Relaxed structures from a DFT study of the gas-phase ligand exchange MoO2F2 + Al(CH3)3 → MoO2(CH3)F + Al(CH3)2F

They can include metastable forms and fragments. Learned potentials proposed many of the starting structures.

A free molecule (1 C, 1 F, 3 H, 1 Mo and 2 O atoms, singlet), relaxed in ωB97X-D3(BJ):
8
pbc="F F F"
Mo 0.761 -0.57 0.299
C -0.835 0.632 -0.322
H -1.767 0.047 -0.26
H -0.657 0.95 -1.362
H -0.926 1.523 0.318
F 0.868 -2.054 -0.801
O 0.45 -0.937 1.893
O 2.106 0.409 0.236

The products' complex (1 Al, 3 C, 2 F, 9 H, 1 Mo and 2 O atoms, singlet), relaxed in ωB97X-D3(BJ):
18
pbc="F F F"
Mo 1.281 -0.047 -1.51
F 0.748 -1.333 -2.71
F -0.881 -0.356 -0.908
O 2.854 0.209 -1.947
O 1.345 -0.324 0.205
Al -0.455 -0.589 0.811
C -0.67 -2.449 1.333
H -0.142 -2.672 2.276
H -1.732 -2.708 1.49
H -0.279 -3.139 0.566
C 0.601 1.891 -1.857
H 0.498 1.961 -2.955
H 1.338 2.634 -1.52
H -0.373 2.042 -1.376
C -0.953 0.975 1.858
H -2.042 1.017 2.032
H -0.471 0.968 2.85
H -0.666 1.918 1.363

The reactants' complex (1 Al, 3 C, 2 F, 9 H, 1 Mo and 2 O atoms, singlet), relaxed in ωB97X-D3(BJ):
18
pbc="F F F"
Mo -0.158 -0.997 2.043
F 0.997 0.103 2.956
F -1.984 -0.806 2
O 0.46 -1.562 0.545
O -0.054 -2.319 3.028
Al 0.164 -0.059 -0.666
C 1.905 0.431 -1.394
H 2.26 -0.301 -2.139
H 1.868 1.411 -1.9
H 2.675 0.502 -0.607
C -1.387 -0.598 -1.72
H -2.239 -0.891 -1.083
H -1.159 -1.455 -2.377
H -1.74 0.22 -2.372
C -0.316 1.268 0.836
H 0.586 1.858 1.056
H -0.899 1.832 0.079
H -0.977 1.364 1.715
